Relaxed structures from a DFT study of EtSH adsorbed on 4H-SiC(0001), with one H on each top Si atom

They can include metastable forms and reference structures, such as a clean host or a free molecule. Learned potentials proposed many of the starting structures, and made any amorphous part.

A slab (C50H30SSi48), relaxed in r2SCAN+rVV10 with the first 36 atoms held:
129
Lattice="10.6518 0 0 -5.3259 9.2248 0 0 0 32" pbc="T T F"
H 0 0 5
H 5.326 0 5
H 2.663 1.537 5
H 7.989 1.537 5
H 0 3.075 5
H 5.326 3.075 5
H -2.663 4.612 5
H 2.663 4.612 5
H 0 6.15 5
H 5.326 6.15 5
H -2.663 7.687 5
H 2.663 7.687 5
C 0 0 6.098
C 5.326 0 6.098
C 2.663 1.537 6.098
C 7.989 1.537 6.098
C 0 3.075 6.098
C 5.326 3.075 6.098
C -2.663 4.612 6.098
C 2.663 4.612 6.098
C 0 6.15 6.098
C 5.326 6.15 6.098
C -2.663 7.687 6.098
C 2.663 7.687 6.098
Si 3.551 0 6.729
Si 8.877 0 6.729
Si 0.888 1.537 6.729
Si 6.213 1.537 6.729
Si -1.775 3.075 6.729
Si 3.551 3.075 6.729
Si 0.888 4.612 6.729
Si 6.213 4.612 6.729
Si -1.775 6.15 6.729
Si 3.551 6.15 6.729
Si -4.438 7.687 6.729
Si 0.888 7.687 6.729
C 3.551 0 8.617
C 8.877 0 8.617
C 0.888 1.537 8.617
C 6.214 1.537 8.617
C -1.775 3.075 8.617
C 3.551 3.075 8.617
C 0.888 4.612 8.617
C 6.214 4.612 8.617
C -1.775 6.15 8.617
C 3.551 6.15 8.617
C -4.438 7.687 8.617
C 0.888 7.687 8.617
Si 0 0 9.246
Si 5.326 0 9.246
Si 2.663 1.537 9.246
Si 7.989 1.537 9.245
Si 0 3.075 9.246
Si 5.326 3.075 9.246
Si -2.663 4.612 9.246
Si 2.663 4.612 9.246
Si 0 6.15 9.246
Si 5.326 6.15 9.246
Si -2.663 7.687 9.246
Si 2.663 7.687 9.246
C 0.001 -0.001 11.129
C 5.326 0 11.13
C 2.664 1.537 11.129
C 7.989 1.537 11.129
C 0 3.075 11.129
C 5.326 3.075 11.129
C -2.663 4.612 11.129
C 2.664 4.612 11.129
C 0 6.15 11.129
C 5.326 6.15 11.129
C -2.662 7.687 11.13
C 2.664 7.687 11.13
Si 1.776 0 11.764
Si 7.102 0 11.764
Si -0.887 1.537 11.762
Si 4.439 1.537 11.764
Si 1.776 3.075 11.763
Si 7.101 3.075 11.763
Si -0.887 4.613 11.763
Si 4.439 4.612 11.764
Si -3.55 6.15 11.764
Si 1.776 6.15 11.765
Si -0.887 7.687 11.765
Si 4.439 7.687 11.765
C 1.776 0 13.657
C 7.102 0 13.657
C -0.887 1.537 13.654
C 4.439 1.537 13.657
C 1.776 3.075 13.654
C 7.101 3.074 13.655
C -0.887 4.612 13.656
C 4.44 4.612 13.655
C -3.55 6.15 13.656
C 1.776 6.15 13.656
C -0.887 7.687 13.657
C 4.439 7.687 13.657
Si 0 0 14.273
Si 5.327 0 14.274
Si 2.663 1.538 14.271
Si 7.989 1.537 14.272
Si 0.001 3.074 14.265
Si 5.326 3.075 14.273
Si -2.663 4.612 14.27
Si 2.665 4.613 14.275
Si 0.002 6.15 14.275
Si 5.326 6.149 14.274
Si -2.662 7.687 14.274
Si 2.663 7.687 14.276
H -0.001 0.005 15.764
H 5.327 0 15.765
H 2.659 1.542 15.764
H 7.991 1.54 15.762
H 0.002 3.067 15.755
H 5.328 3.076 15.764
H 2.666 4.612 15.764
H 7.985 4.609 15.762
H 0.003 6.149 15.765
H 5.327 6.148 15.764
H -2.662 7.685 15.764
H 2.663 7.687 15.766
H -0.86 4.565 17.431
H 1.419 3.177 17.67
H -0.947 2.074 17.859
C -0.631 4.14 18.409
H 8.264 2.89 18.475
C -1.305 2.794 18.598
S 1.177 4.094 18.623
H -0.969 4.858 19.159
H -1.101 2.388 19.588

A slab (C50H30SSi48), relaxed in r2SCAN+rVV10 with the first 36 atoms held:
129
Lattice="10.6518 0 0 -5.3259 9.2248 0 0 0 32" pbc="T T F"
H 0 0 5
H 5.326 0 5
H 2.663 1.537 5
H 7.989 1.537 5
H 0 3.075 5
H 5.326 3.075 5
H -2.663 4.612 5
H 2.663 4.612 5
H 0 6.15 5
H 5.326 6.15 5
H -2.663 7.687 5
H 2.663 7.687 5
C 0 0 6.098
C 5.326 0 6.098
C 2.663 1.537 6.098
C 7.989 1.537 6.098
C 0 3.075 6.098
C 5.326 3.075 6.098
C -2.663 4.612 6.098
C 2.663 4.612 6.098
C 0 6.15 6.098
C 5.326 6.15 6.098
C -2.663 7.687 6.098
C 2.663 7.687 6.098
Si 3.551 0 6.729
Si 8.877 0 6.729
Si 0.888 1.537 6.729
Si 6.213 1.537 6.729
Si -1.775 3.075 6.729
Si 3.551 3.075 6.729
Si 0.888 4.612 6.729
Si 6.213 4.612 6.729
Si -1.775 6.15 6.729
Si 3.551 6.15 6.729
Si -4.438 7.687 6.729
Si 0.888 7.687 6.729
C 3.551 0 8.617
C 8.877 0 8.617
C 0.888 1.537 8.617
C 6.214 1.537 8.617
C -1.775 3.075 8.617
C 3.551 3.075 8.617
C 0.888 4.612 8.617
C 6.214 4.612 8.617
C -1.775 6.15 8.617
C 3.551 6.15 8.617
C -4.438 7.687 8.617
C 0.888 7.687 8.617
Si 0 0 9.246
Si 5.326 0 9.246
Si 2.663 1.537 9.246
Si 7.989 1.537 9.245
Si 0 3.075 9.246
Si 5.326 3.075 9.246
Si -2.663 4.612 9.245
Si 2.663 4.612 9.246
Si 0 6.15 9.246
Si 5.326 6.15 9.246
Si -2.663 7.687 9.246
Si 2.663 7.687 9.246
C 0.001 -0.001 11.129
C 5.326 0 11.13
C 2.663 1.537 11.129
C 7.989 1.537 11.129
C 0.001 3.075 11.129
C 5.326 3.075 11.129
C -2.663 4.612 11.129
C 2.663 4.612 11.129
C 0 6.15 11.129
C 5.326 6.15 11.129
C -2.662 7.687 11.129
C 2.663 7.687 11.129
Si 1.776 0 11.765
Si 7.101 -0.001 11.763
Si -0.887 1.537 11.763
Si 4.438 1.537 11.765
Si 1.776 3.075 11.764
Si 7.101 3.075 11.762
Si -0.887 4.612 11.763
Si 4.438 4.612 11.764
Si 1.776 6.149 11.765
Si -3.551 6.15 11.763
Si -0.887 7.687 11.765
Si 4.439 7.687 11.764
C 1.776 0 13.657
C 7.102 0 13.656
C -0.887 1.537 13.655
C 4.439 1.537 13.657
C 1.777 3.075 13.655
C 7.101 3.075 13.655
C -0.887 4.612 13.654
C 4.439 4.612 13.657
C 1.776 6.15 13.658
C -3.551 6.15 13.654
C -0.887 7.687 13.657
C 4.439 7.686 13.656
Si 5.326 0 14.274
Si 2.663 1.538 14.277
Si 7.99 1.538 14.266
Si 0.002 3.075 14.272
Si 5.326 3.075 14.273
Si -2.663 4.613 14.268
Si 2.663 4.611 14.275
Si 0 6.149 14.273
Si 5.327 6.149 14.273
Si -2.663 7.687 14.274
Si 2.664 7.687 14.273
Si -5.325 9.224 14.273
H 5.329 0.001 15.764
H 2.662 1.539 15.766
H 7.987 1.537 15.758
H 0.007 3.071 15.761
H 5.33 3.075 15.764
H 2.662 4.61 15.765
H 7.985 4.616 15.758
H -0.003 6.146 15.764
H 5.329 6.149 15.764
H -2.663 7.683 15.764
H 2.665 7.691 15.764
H 5.325 9.221 15.763
H -1.102 4.087 17.517
H 9.429 1.414 17.565
H 7.299 2.946 17.765
C -1.414 3.616 18.452
H 7.296 4.556 18.49
S -0.595 1.997 18.601
C 7.726 3.554 18.566
H -0.985 4.205 19.265
H 7.423 3.116 19.517

A slab (C50H30SSi48), relaxed in r2SCAN+rVV10 with the first 36 atoms held:
129
Lattice="10.6518 0 0 -5.3259 9.2248 0 0 0 32" pbc="T T F"
H 0 0 5
H 5.326 0 5
H 2.663 1.537 5
H 7.989 1.537 5
H 0 3.075 5
H 5.326 3.075 5
H -2.663 4.612 5
H 2.663 4.612 5
H 0 6.15 5
H 5.326 6.15 5
H -2.663 7.687 5
H 2.663 7.687 5
C 0 0 6.098
C 5.326 0 6.098
C 2.663 1.537 6.098
C 7.989 1.537 6.098
C 0 3.075 6.098
C 5.326 3.075 6.098
C -2.663 4.612 6.098
C 2.663 4.612 6.098
C 0 6.15 6.098
C 5.326 6.15 6.098
C -2.663 7.687 6.098
C 2.663 7.687 6.098
Si 3.551 0 6.729
Si 8.877 0 6.729
Si 0.888 1.537 6.729
Si 6.213 1.537 6.729
Si -1.775 3.075 6.729
Si 3.551 3.075 6.729
Si 0.888 4.612 6.729
Si 6.213 4.612 6.729
Si -1.775 6.15 6.729
Si 3.551 6.15 6.729
Si -4.438 7.687 6.729
Si 0.888 7.687 6.729
C 3.551 0 8.617
C 8.877 0 8.617
C 0.888 1.537 8.617
C 6.214 1.537 8.617
C -1.775 3.075 8.617
C 3.551 3.075 8.617
C 0.888 4.612 8.617
C 6.214 4.612 8.617
C -1.775 6.15 8.617
C 3.551 6.15 8.617
C -4.438 7.687 8.617
C 0.888 7.687 8.617
Si 0 0 9.246
Si 5.326 0 9.246
Si 2.663 1.537 9.246
Si 7.989 1.537 9.246
Si 0 3.075 9.246
Si 5.326 3.075 9.246
Si -2.663 4.612 9.245
Si 2.663 4.612 9.246
Si 0 6.15 9.246
Si 5.326 6.15 9.246
Si -2.663 7.687 9.246
Si 2.663 7.687 9.246
C 0.001 0 11.129
C 5.326 0 11.13
C 2.663 1.537 11.13
C 7.989 1.537 11.129
C 0.001 3.075 11.129
C 5.326 3.075 11.13
C -2.663 4.612 11.129
C 2.663 4.612 11.13
C 0.001 6.15 11.129
C 5.326 6.15 11.129
C -2.662 7.687 11.129
C 2.663 7.687 11.129
Si 1.776 0 11.764
Si 7.101 0 11.764
Si -0.887 1.537 11.764
Si 4.439 1.537 11.765
Si 1.776 3.075 11.765
Si 7.102 3.074 11.764
Si -0.887 4.612 11.762
Si 4.439 4.612 11.764
Si 1.776 6.15 11.765
Si -3.55 6.15 11.762
Si -0.887 7.687 11.764
Si 4.438 7.687 11.764
C 1.776 0 13.656
C 7.101 -0.001 13.656
C -0.887 1.537 13.655
C 4.439 1.537 13.657
C 1.776 3.075 13.658
C 7.102 3.074 13.655
C -0.887 4.612 13.654
C 4.439 4.612 13.657
C 1.776 6.15 13.657
C -3.55 6.15 13.654
C -0.887 7.687 13.656
C 4.438 7.688 13.656
Si 0.001 0 14.273
Si 5.327 0 14.276
Si 2.664 1.537 14.275
Si 7.99 1.536 14.276
Si -0.001 3.074 14.271
Si 5.327 3.074 14.275
Si -2.662 4.612 14.265
Si 2.664 4.612 14.274
Si 0 6.149 14.272
Si 5.326 6.151 14.27
Si -2.662 7.687 14.272
Si 2.663 7.688 14.274
H 0 0 15.764
H 2.663 1.536 15.765
H 7.991 1.536 15.764
H -0.005 3.077 15.763
H 5.33 3.073 15.765
H -2.658 4.615 15.755
H 2.665 4.612 15.765
H -0.004 6.146 15.764
H 5.328 6.154 15.762
H -2.664 7.685 15.763
H 2.664 7.688 15.764
H 0.001 9.224 15.766
H 6.22 4.62 17.486
H 8.59 3.384 17.698
H -2.333 5.979 17.872
C 6.718 4.649 18.457
H -3.766 6.798 18.502
C -3.124 5.921 18.623
S 7.692 3.124 18.664
H 5.942 4.574 19.22
H -2.657 5.963 19.607

A slab (C50H30SSi48), relaxed in r2SCAN+rVV10 with the first 36 atoms held:
129
Lattice="10.6518 0 0 -5.3259 9.2248 0 0 0 32" pbc="T T F"
H 0 0 5
H 5.326 0 5
H 2.663 1.537 5
H 7.989 1.537 5
H 0 3.075 5
H 5.326 3.075 5
H -2.663 4.612 5
H 2.663 4.612 5
H 0 6.15 5
H 5.326 6.15 5
H -2.663 7.687 5
H 2.663 7.687 5
C 0 0 6.098
C 5.326 0 6.098
C 2.663 1.537 6.098
C 7.989 1.537 6.098
C 0 3.075 6.098
C 5.326 3.075 6.098
C -2.663 4.612 6.098
C 2.663 4.612 6.098
C 0 6.15 6.098
C 5.326 6.15 6.098
C -2.663 7.687 6.098
C 2.663 7.687 6.098
Si 3.551 0 6.729
Si 8.877 0 6.729
Si 0.888 1.537 6.729
Si 6.213 1.537 6.729
Si -1.775 3.075 6.729
Si 3.551 3.075 6.729
Si 0.888 4.612 6.729
Si 6.213 4.612 6.729
Si -1.775 6.15 6.729
Si 3.551 6.15 6.729
Si -4.438 7.687 6.729
Si 0.888 7.687 6.729
C 3.551 0 8.617
C 8.877 0 8.617
C 0.888 1.537 8.617
C 6.214 1.537 8.617
C -1.775 3.075 8.617
C 3.551 3.075 8.617
C 0.888 4.612 8.617
C 6.214 4.612 8.617
C -1.775 6.15 8.617
C 3.551 6.15 8.617
C -4.438 7.687 8.617
C 0.888 7.687 8.617
Si 0 0 9.246
Si 5.326 0 9.246
Si 2.663 1.537 9.246
Si 7.989 1.537 9.246
Si 0 3.075 9.245
Si 5.326 3.075 9.246
Si -2.663 4.612 9.246
Si 2.663 4.612 9.246
Si 0 6.15 9.246
Si 5.326 6.15 9.246
Si -2.663 7.687 9.246
Si 2.663 7.687 9.246
C 0 -0.001 11.129
C 5.326 -0.001 11.13
C 2.663 1.537 11.129
C 7.989 1.537 11.129
C 0 3.075 11.129
C 5.326 3.075 11.129
C -2.663 4.612 11.129
C 2.663 4.612 11.129
C 0 6.15 11.129
C 5.326 6.15 11.13
C -2.663 7.687 11.13
C 2.663 7.687 11.13
Si 1.775 -0.001 11.763
Si 7.101 0 11.765
Si -0.888 1.537 11.763
Si 4.439 1.537 11.763
Si 1.775 3.075 11.763
Si 7.102 3.075 11.764
Si -0.888 4.612 11.763
Si 4.439 4.612 11.764
Si -3.551 6.15 11.765
Si 1.776 6.15 11.764
Si -0.887 7.687 11.765
Si 4.439 7.687 11.765
C 1.775 -0.001 13.656
C 7.101 0 13.657
C -0.888 1.537 13.654
C 4.439 1.537 13.655
C 1.775 3.075 13.655
C 7.102 3.075 13.656
C -0.887 4.612 13.655
C 4.439 4.612 13.655
C -3.55 6.15 13.657
C 1.776 6.15 13.655
C -0.887 7.687 13.658
C 4.439 7.687 13.657
Si 0 0 14.273
Si 5.326 0 14.273
Si 2.663 1.538 14.266
Si 7.989 1.538 14.273
Si -0.001 3.074 14.269
Si 5.326 3.075 14.273
Si -2.663 4.612 14.274
Si 2.664 4.613 14.273
Si 0.001 6.149 14.273
Si 5.326 6.149 14.277
Si -2.663 7.687 14.274
Si 2.663 7.687 14.275
H 0.001 0.004 15.764
H 5.324 0.003 15.764
H 2.662 1.537 15.758
H 7.992 1.539 15.764
H -0.004 3.071 15.759
H 5.328 3.073 15.763
H -2.66 4.611 15.764
H 2.669 4.615 15.762
H 0.003 6.145 15.764
H 5.325 6.147 15.767
H -2.664 7.69 15.765
H 2.662 7.685 15.765
H 1.292 4.077 17.549
H 3.56 2.652 17.604
H 1.184 1.564 17.821
H -0.216 2.357 18.55
C 1.555 3.587 18.488
C 0.869 2.24 18.619
S 3.369 3.507 18.623
H 1.258 4.259 19.295
H 1.109 1.769 19.572

The free adsorbate (C2H6S), relaxed in r2SCAN+rVV10:
9
C2H6S
C -0.683 -0.648 0.174
C -0.008 0.697 -0.016
S 1.8 0.648 0.204
H -1.765 -0.552 0.055
H -0.328 -1.368 -0.564
H -0.477 -1.054 1.164
H -0.236 1.122 -0.994
H -0.346 1.414 0.733
H 2.044 -0.258 -0.756
